Relaxed structures from a DFT study of interstitial Co at the Frank partial of interstitial type in Si (Fd-3m)

They can include metastable forms and reference structures, such as a clean host or a free molecule. Learned potentials proposed many of the starting structures, and made any amorphous part.

The defect in the dipole's cell (CoSi624, charge +1, net moment 1.8 μB), relaxed in r2SCAN:
625
Lattice="20.0514 -20.3168 -0.0005 20.2121 20.3168 -0.0013 0 0 15.3992" pbc="T T T"
Si 25.361 -12.408 0.023
Si 18.647 -9.767 0.02
Si 14.152 -9.12 0.005
Si 20.893 -9.031 0.04
Si 14.155 -6.741 0.044
Si 28.034 3.441 0.005
Si 25.58 6.811 0.025
Si 18.807 9.02 0.037
Si 21.055 9.773 0.013
Si 14.335 12.394 0.024
Si 16.61 12.968 -0.001
Si 25.375 -10.067 0.058
Si 27.663 -9.548 0.101
Si 27.657 -7.17 0.112
Si 20.911 -6.686 0.078
Si 29.93 -6.615 0.119
Si 23.186 -6.023 0.097
Si 16.388 -5.883 0.067
Si 23.217 -3.661 0.133
Si 16.398 -3.508 0.117
Si 11.806 -2.808 0.121
Si 18.676 -2.735 0.125
Si 21.062 2.75 0.118
Si 23.342 3.537 0.101
Si 16.468 3.6 0.135
Si 23.351 5.92 0.055
Si 16.509 5.975 0.096
Si 9.784 6.546 0.131
Si 18.788 6.668 0.073
Si 12.053 7.122 0.117
Si 12.048 9.501 0.099
Si 14.329 10.048 0.058
Si 29.946 -4.235 0.153
Si 25.492 -2.994 0.155
Si 18.73 -0.364 0.188
Si 21.008 0.378 0.184
Si 14.179 2.888 0.165
Si 9.764 4.151 0.178
Si 25.433 -0.602 0.271
Si 14.185 0.47 0.278
Si 11.92 -0.296 0.428
Si 27.735 -0.354 0.489
Si 29.082 1.5 0.638
Co 31.206 1.265 1.253
Si 8.288 -1.336 1.473
Si 5.999 -1.133 1.6
Si 5.942 1.128 1.662
Si 3.829 1.954 1.745
Si 37.778 1.985 1.744
Si 22.064 18.352 1.739
Si 19.715 -19.145 1.759
Si 17.558 -15.99 1.845
Si 6.382 -4.757 1.841
Si 8.502 -3.628 1.841
Si 35.746 -1.896 1.772
Si 33.624 -1.007 1.758
Si 33.377 1.288 1.762
Si 31.259 3.475 1.797
Si 22.121 16.012 1.838
Si 19.914 19.162 1.761
Si 24.117 -16.064 1.876
Si 19.755 -15.204 1.862
Si 26.446 -13.262 1.948
Si 13.097 -13.192 1.876
Si 19.756 -12.874 1.902
Si 15.277 -12.221 1.895
Si 21.992 -12.153 1.923
Si 15.286 -9.862 1.929
Si 10.824 -9.543 1.893
Si 17.512 -9.014 1.95
Si 10.863 -7.169 1.891
Si 33.314 -4.734 1.903
Si 35.598 -4.213 1.88
Si 6.365 4.73 1.904
Si 33.297 4.791 1.852
Si 28.872 7.265 1.883
Si 22.205 9.035 1.94
Si 28.898 9.634 1.893
Si 24.429 9.903 1.917
Si 17.705 12.155 1.92
Si 24.432 12.259 1.884
Si 19.939 12.886 1.897
Si 26.616 13.235 1.863
Si 13.252 13.251 1.947
Si 19.926 15.217 1.858
Si 28.747 -10.462 2.03
Si 22.012 -9.819 1.962
Si 24.291 -9.204 1.987
Si 31.009 -7.534 2.038
Si 24.311 -6.843 2.02
Si 17.528 -6.652 1.99
Si 26.597 -6.241 2.045
Si 12.989 -6.017 1.973
Si 19.79 -5.885 2.007
Si 12.976 -3.585 2.037
Si 19.824 -3.519 2.047
Si 15.239 -2.732 2.049
Si 24.53 2.751 2.008
Si 19.905 3.529 2.039
Si 26.779 3.696 2.015
Si 19.933 5.893 1.999
Si 26.738 6.115 1.973
Si 13.12 6.194 2.046
Si 22.195 6.672 1.977
Si 15.4 6.819 2.018
Si 8.702 7.477 2.042
Si 15.418 9.183 1.984
Si 17.692 9.818 1.958
Si 10.968 10.41 2.029
Si 26.638 -3.839 2.078
Si 22.113 -2.798 2.061
Si 22.148 -0.414 2.117
Si 17.586 0.421 2.119
Si 17.615 2.797 2.062
Si 10.8 3.147 2.137
Si 13.082 3.789 2.082
Si 28.962 -3.337 2.177
Si 15.316 -0.34 2.175
Si 24.422 0.342 2.17
Si 10.877 0.713 2.429
Si 28.935 -0.97 2.459
Si 30.949 0.188 3.177
Si 8.819 -0.069 3.337
Si 5.017 -1.921 3.547
Si 7.143 1.594 3.581
Si 34.629 1.975 3.583
Si 20.734 -18.342 3.688
Si 32.471 -1.59 3.684
Si 2.859 -1.155 3.654
Si 36.811 -1.136 3.679
Si 2.823 1.157 3.67
Si 36.775 1.179 3.658
Si 30.045 4.156 3.72
Si 18.899 18.356 3.688
Si 20.828 -16.002 3.782
Si 23.048 -15.269 3.804
Si 16.484 -15.21 3.779
Si 23.08 -12.956 3.846
Si 16.447 -12.89 3.815
Si 18.657 -12.092 3.832
Si 11.969 -10.21 3.817
Si 7.576 -7.677 3.798
Si 9.713 -6.521 3.805
Si 5.176 -4.209 3.757
Si 9.729 -4.134 3.791
Si 32.253 -3.894 3.839
Si 7.447 3.876 3.826
Si 34.528 4.271 3.76
Si 30.028 6.559 3.774
Si 32.141 7.744 3.795
Si 27.748 10.279 3.816
Si 21.052 12.114 3.825
Si 23.263 12.928 3.806
Si 16.613 12.963 3.84
Si 23.219 15.249 3.768
Si 16.63 15.281 3.797
Si 18.849 16.014 3.778
Si 25.362 -12.408 3.874
Si 25.376 -10.067 3.911
Si 18.66 -9.753 3.871
Si 14.129 -9.152 3.855
Si 20.908 -9.011 3.891
Si 14.144 -6.762 3.894
Si 20.933 -6.661 3.928
Si 23.213 -5.982 3.946
Si 16.379 -5.894 3.918
Si 27.973 2.818 3.906
Si 23.36 3.528 3.935
Si 23.353 5.916 3.901
Si 16.509 5.975 3.946
Si 18.788 6.668 3.922
Si 25.574 6.829 3.889
Si 18.807 9.02 3.885
Si 25.586 9.214 3.852
Si 21.054 9.772 3.862
Si 14.331 10.046 3.908
Si 14.338 12.392 3.873
Si 27.664 -9.549 3.953
Si 27.661 -7.171 3.97
Si 29.942 -6.648 4.002
Si 23.259 -3.605 3.981
Si 16.392 -3.515 3.967
Si 25.552 -2.912 4.003
Si 11.805 -2.807 3.972
Si 18.672 -2.738 3.975
Si 18.727 -0.366 4.036
Si 21.005 0.375 4.03
Si 21.071 2.749 3.96
Si 14.179 2.888 4.015
Si 16.468 3.6 3.984
Si 9.764 4.15 4.028
Si 9.784 6.546 3.982
Si 12.053 7.122 3.968
Si 12.049 9.501 3.953
Si 29.964 -4.28 4.071
Si 25.587 -0.492 4.096
Si 14.183 0.47 4.128
Si 27.876 0.258 4.221
Si 11.918 -0.296 4.278
Si 8.284 -1.334 5.325
Si 31.401 1.375 5.264
Si 5.995 -1.133 5.451
Si 5.938 1.128 5.512
Si 33.68 1.165 5.494
Si 19.721 -19.144 5.612
Si 35.838 -1.949 5.614
Si 33.736 -1.103 5.56
Si 3.825 1.954 5.596
Si 37.786 1.987 5.593
Si 22.062 18.355 5.588
Si 19.91 19.162 5.611
Si 24.117 -16.065 5.727
Si 17.567 -15.988 5.696
Si 19.762 -15.202 5.714
Si 13.094 -13.185 5.719
Si 15.277 -12.217 5.741
Si 10.817 -9.56 5.738
Si 10.861 -7.181 5.737
Si 6.379 -4.753 5.693
Si 35.629 -4.252 5.732
Si 8.5 -3.626 5.692
Si 31.212 3.668 5.666
Si 33.321 4.807 5.691
Si 28.862 7.211 5.707
Si 28.9 9.597 5.726
Si 24.429 12.263 5.738
Si 19.939 12.885 5.746
Si 26.611 13.24 5.715
Si 19.927 15.216 5.707
Si 22.12 16.015 5.686
Si 26.446 -13.263 5.798
Si 19.761 -12.871 5.753
Si 21.996 -12.148 5.774
Si 15.285 -9.862 5.777
Si 22.017 -9.814 5.813
Si 24.294 -9.194 5.836
Si 17.513 -9.012 5.798
Si 17.53 -6.651 5.838
Si 12.985 -6.024 5.821
Si 33.337 -4.746 5.76
Si 26.769 3.596 5.826
Si 6.365 4.73 5.755
Si 19.933 5.892 5.848
Si 26.744 6.046 5.792
Si 22.196 6.668 5.824
Si 22.204 9.033 5.789
Si 15.419 9.183 5.835
Si 17.692 9.818 5.807
Si 24.425 9.907 5.772
Si 17.705 12.156 5.768
Si 13.261 13.242 5.804
Si 28.749 -10.462 5.882
Si 31.018 -7.546 5.908
Si 24.315 -6.831 5.869
Si 26.597 -6.223 5.893
Si 19.793 -5.881 5.855
Si 26.634 -3.816 5.925
Si 12.974 -3.59 5.886
Si 19.827 -3.518 5.894
Si 22.118 -2.792 5.907
Si 15.236 -2.735 5.898
Si 24.506 2.743 5.869
Si 17.617 2.796 5.909
Si 19.91 3.527 5.883
Si 13.083 3.787 5.931
Si 13.121 6.19 5.895
Si 15.401 6.819 5.868
Si 8.702 7.477 5.893
Si 10.972 10.401 5.89
Si 28.914 -3.187 5.98
Si 22.16 -0.415 5.952
Si 15.315 -0.341 6.024
Si 24.438 0.343 5.989
Si 17.584 0.42 5.967
Si 10.8 3.147 5.987
Si 28.837 -0.74 6.255
Si 10.876 0.712 6.279
Si 30.878 0.083 7.128
Si 8.815 -0.066 7.188
Si 5.012 -1.917 7.4
Si 7.135 1.593 7.435
Si 34.645 1.954 7.442
Si 20.734 -18.342 7.544
Si 32.534 -1.581 7.474
Si 2.852 -1.156 7.508
Si 36.825 -1.139 7.54
Si 2.821 1.156 7.525
Si 36.794 1.176 7.517
Si 18.911 18.354 7.549
Si 20.833 -16.001 7.633
Si 16.474 -15.218 7.624
Si 5.173 -4.205 7.607
Si 9.728 -4.139 7.639
Si 29.977 4.181 7.606
Si 34.517 4.248 7.608
Si 29.999 6.574 7.634
Si 32.131 7.739 7.642
Si 27.789 12.625 7.638
Si 23.215 15.256 7.618
Si 18.857 16.011 7.632
Si 23.051 -15.268 7.655
Si 23.084 -12.954 7.695
Si 16.44 -12.897 7.661
Si 25.365 -12.403 7.723
Si 18.653 -12.095 7.68
Si 11.964 -10.215 7.665
Si 18.658 -9.755 7.719
Si 14.126 -9.154 7.703
Si 20.907 -9.012 7.739
Si 14.143 -6.763 7.742
Si 9.711 -6.528 7.651
Si 32.254 -3.876 7.673
Si 7.446 3.874 7.676
Si 25.584 6.787 7.717
Si 18.806 9.02 7.735
Si 25.591 9.186 7.689
Si 21.053 9.771 7.711
Si 27.749 10.259 7.651
Si 21.05 12.114 7.675
Si 14.344 12.387 7.728
Si 23.257 12.937 7.654
Si 16.62 12.952 7.697
Si 16.644 15.267 7.658
Si 25.38 -10.06 7.758
Si 27.667 -9.539 7.801
Si 27.663 -7.156 7.814
Si 20.931 -6.661 7.777
Si 29.93 -6.582 7.828
Si 23.21 -5.979 7.795
Si 16.378 -5.895 7.766
Si 23.254 -3.602 7.831
Si 16.393 -3.516 7.815
Si 11.804 -2.809 7.82
Si 18.673 -2.739 7.822
Si 21.062 2.748 7.812
Si 27.914 2.827 7.782
Si 23.343 3.527 7.792
Si 16.471 3.599 7.834
Si 23.35 5.91 7.75
Si 16.51 5.975 7.796
Si 9.784 6.543 7.832
Si 18.788 6.667 7.771
Si 12.055 7.113 7.82
Si 12.053 9.488 7.804
Si 14.333 10.042 7.761
Si 29.943 -4.181 7.873
Si 25.541 -2.898 7.854
Si 18.73 -0.367 7.88
Si 21.009 0.375 7.871
Si 14.181 2.887 7.865
Si 9.762 4.148 7.878
Si 25.535 -0.473 7.956
Si 14.184 0.469 7.977
Si 11.919 -0.297 8.127
Si 27.792 0.297 8.095
Si 31.378 1.372 9.122
Si 8.283 -1.335 9.172
Si 5.994 -1.133 9.303
Si 33.658 1.162 9.34
Si 33.711 -1.102 9.415
Si 5.931 1.128 9.368
Si 22.06 18.354 9.448
Si 19.721 -19.145 9.472
Si 17.565 -15.99 9.542
Si 6.38 -4.757 9.539
Si 8.5 -3.627 9.539
Si 35.819 -1.943 9.465
Si 3.816 1.952 9.455
Si 37.787 1.984 9.458
Si 31.2 3.669 9.508
Si 33.314 4.804 9.536
Si 22.122 16.014 9.541
Si 19.908 19.161 9.476
Si 24.116 -16.067 9.578
Si 19.76 -15.203 9.561
Si 26.445 -13.264 9.647
Si 13.092 -13.187 9.563
Si 19.761 -12.872 9.6
Si 15.275 -12.219 9.587
Si 21.995 -12.15 9.622
Si 15.283 -9.863 9.625
Si 10.816 -9.557 9.586
Si 17.511 -9.014 9.646
Si 10.862 -7.179 9.585
Si 33.329 -4.736 9.602
Si 35.623 -4.248 9.577
Si 6.363 4.729 9.604
Si 28.848 7.234 9.567
Si 22.204 9.033 9.638
Si 28.895 9.612 9.577
Si 24.425 9.91 9.602
Si 17.708 12.151 9.626
Si 24.428 12.264 9.576
Si 19.941 12.884 9.599
Si 26.614 13.234 9.558
Si 13.257 13.25 9.649
Si 19.93 15.216 9.562
Si 28.747 -10.462 9.727
Si 22.016 -9.815 9.661
Si 24.292 -9.195 9.684
Si 31.012 -7.535 9.726
Si 24.312 -6.832 9.716
Si 17.527 -6.653 9.686
Si 26.594 -6.222 9.74
Si 12.986 -6.023 9.669
Si 19.789 -5.884 9.704
Si 12.975 -3.589 9.734
Si 19.822 -3.521 9.743
Si 15.238 -2.735 9.747
Si 24.49 2.744 9.73
Si 19.908 3.527 9.738
Si 26.748 3.609 9.703
Si 19.933 5.893 9.698
Si 26.734 6.058 9.652
Si 13.123 6.189 9.747
Si 22.195 6.668 9.673
Si 15.402 6.818 9.72
Si 8.701 7.477 9.741
Si 15.421 9.182 9.688
Si 17.694 9.815 9.661
Si 10.968 10.409 9.723
Si 26.628 -3.814 9.769
Si 28.905 -3.174 9.825
Si 22.109 -2.795 9.757
Si 22.134 -0.416 9.808
Si 24.396 0.345 9.849
Si 17.589 0.42 9.815
Si 17.617 2.796 9.761
Si 10.801 3.146 9.837
Si 13.084 3.786 9.782
Si 15.319 -0.341 9.873
Si 28.804 -0.724 10.104
Si 10.879 0.711 10.127
Si 8.82 -0.069 11.034
Si 30.839 0.111 10.987
Si 5.014 -1.922 11.251
Si 32.486 -1.569 11.326
Si 7.145 1.594 11.28
Si 34.612 1.954 11.301
Si 20.713 -18.346 11.412
Si 2.855 -1.156 11.363
Si 36.792 -1.138 11.401
Si 2.807 1.156 11.385
Si 36.766 1.177 11.373
Si 18.886 18.357 11.407
Si 20.825 -16.005 11.484
Si 23.045 -15.272 11.505
Si 16.476 -15.219 11.468
Si 23.077 -12.959 11.545
Si 16.442 -12.897 11.507
Si 18.653 -12.097 11.527
Si 11.966 -10.209 11.512
Si 7.577 -7.68 11.49
Si 9.713 -6.522 11.498
Si 5.176 -4.21 11.457
Si 9.729 -4.135 11.487
Si 32.244 -3.874 11.52
Si 7.448 3.876 11.525
Si 29.98 4.198 11.451
Si 34.518 4.253 11.452
Si 30.003 6.59 11.48
Si 25.565 6.842 11.55
Si 32.138 7.745 11.488
Si 25.582 9.222 11.528
Si 27.749 10.275 11.502
Si 21.053 12.113 11.527
Si 23.263 12.927 11.505
Si 16.615 12.958 11.547
Si 23.219 15.248 11.47
Si 16.635 15.274 11.507
Si 18.851 16.013 11.482
Si 25.359 -12.41 11.572
Si 25.373 -10.069 11.606
Si 18.656 -9.758 11.567
Si 27.661 -9.549 11.647
Si 14.128 -9.151 11.551
Si 20.904 -9.016 11.588
Si 14.143 -6.761 11.591
Si 20.926 -6.666 11.625
Si 23.204 -5.988 11.644
Si 16.379 -5.894 11.615
Si 27.919 2.83 11.64
Si 23.348 5.919 11.604
Si 16.511 5.974 11.647
Si 18.79 6.667 11.623
Si 18.808 9.02 11.588
Si 12.049 9.501 11.648
Si 21.056 9.772 11.562
Si 14.33 10.048 11.609
Si 14.337 12.395 11.576
Si 27.654 -7.171 11.658
Si 29.928 -6.622 11.655
Si 29.944 -4.244 11.68
Si 23.244 -3.612 11.68
Si 16.392 -3.516 11.665
Si 25.529 -2.918 11.703
Si 11.806 -2.807 11.669
Si 18.671 -2.739 11.673
Si 18.726 -0.367 11.735
Si 21.003 0.375 11.731
Si 21.062 2.75 11.669
Si 14.181 2.887 11.715
Si 23.346 3.531 11.655
Si 16.469 3.599 11.684
Si 9.764 4.15 11.727
Si 9.785 6.546 11.681
Si 12.053 7.122 11.666
Si 25.502 -0.493 11.798
Si 14.187 0.469 11.826
Si 11.922 -0.296 11.976
Si 27.743 0.265 11.959
Si 8.289 -1.336 13.022
Si 31.329 1.414 12.975
Si 6.001 -1.134 13.15
Si 5.943 1.127 13.212
Si 33.61 1.183 13.212
Si 19.678 -19.144 13.337
Si 35.766 -1.927 13.329
Si 33.646 -1.079 13.281
Si 3.831 1.954 13.297
Si 37.727 1.98 13.333
Si 22.055 18.354 13.296
Si 19.9 19.161 13.325
Si 24.117 -16.065 13.427
Si 17.551 -15.995 13.395
Si 19.749 -15.21 13.412
Si 13.105 -13.17 13.408
Si 15.285 -12.213 13.434
Si 10.822 -9.546 13.435
Si 10.863 -7.171 13.433
Si 6.382 -4.758 13.391
Si 35.613 -4.238 13.426
Si 8.503 -3.629 13.39
Si 31.208 3.727 13.356
Si 33.334 4.819 13.383
Si 28.87 7.25 13.422
Si 28.899 9.625 13.428
Si 24.433 12.258 13.434
Si 19.939 12.886 13.449
Si 26.616 13.235 13.412
Si 19.924 15.218 13.412
Si 22.119 16.013 13.39
Si 26.446 -13.262 13.496
Si 19.75 -12.88 13.451
Si 21.985 -12.159 13.472
Si 15.288 -9.856 13.473
Si 22.005 -9.827 13.511
Si 24.281 -9.213 13.533
Si 17.514 -9.012 13.495
Si 17.528 -6.651 13.536
Si 12.989 -6.018 13.519
Si 33.322 -4.727 13.451
Si 26.731 3.723 13.481
Si 6.364 4.731 13.454
Si 26.721 6.13 13.468
Si 22.195 6.672 13.526
Si 22.206 9.035 13.49
Si 15.419 9.184 13.535
Si 17.692 9.82 13.511
Si 24.43 9.903 13.464
Si 17.704 12.158 13.476
Si 13.251 13.256 13.499
Si 28.747 -10.461 13.577
Si 31.008 -7.531 13.578
Si 24.295 -6.857 13.565
Si 26.574 -6.258 13.587
Si 19.79 -5.885 13.554
Si 26.603 -3.866 13.612
Si 12.976 -3.586 13.584
Si 19.822 -3.52 13.594
Si 28.898 -3.31 13.619
Si 22.111 -2.799 13.611
Si 15.239 -2.733 13.598
Si 17.615 2.796 13.612
Si 24.508 2.752 13.593
Si 19.905 3.528 13.589
Si 13.083 3.789 13.63
Si 19.933 5.893 13.55
Si 13.121 6.193 13.595
Si 15.401 6.819 13.568
Si 8.701 7.478 13.59
Si 10.967 10.412 13.575
Si 22.143 -0.416 13.665
Si 15.318 -0.34 13.725
Si 24.414 0.339 13.709
Si 17.587 0.421 13.669
Si 10.801 3.147 13.686
Si 28.768 -0.937 13.857
Si 10.88 0.712 13.977
Si 30.703 0.036 14.728
Si 8.821 -0.069 14.885
Si 5.02 -1.922 15.097
Si 7.146 1.593 15.13
Si 20.736 -18.343 15.241
Si 32.444 -1.537 15.228
Si 2.862 -1.157 15.205
Si 36.783 -1.134 15.249
Si 2.824 1.155 15.22
Si 34.495 1.947 15.217
Si 20.827 -16.002 15.332
Si 16.463 -15.228 15.323
Si 5.176 -4.21 15.306
Si 9.73 -4.137 15.339
Si 36.681 1.179 15.255
Si 34.5 4.251 15.32
Si 30.158 4.44 15.341
Si 32.21 7.834 15.345
Si 27.791 12.633 15.342
Si 23.219 15.249 15.318
Si 18.843 16.016 15.332
Si 18.878 18.359 15.253
Si 23.047 -15.269 15.354
Si 23.079 -12.957 15.394
Si 16.43 -12.905 15.363
Si 18.642 -12.106 15.38
Si 11.998 -10.147 15.367
Si 9.714 -6.525 15.351
Si 32.244 -3.86 15.374
Si 7.448 3.876 15.375
Si 30.101 6.759 15.351
Si 25.591 9.202 15.393
Si 27.752 10.269 15.359
Si 21.053 12.114 15.375
Si 23.263 12.929 15.355
Si 16.623 15.288 15.362
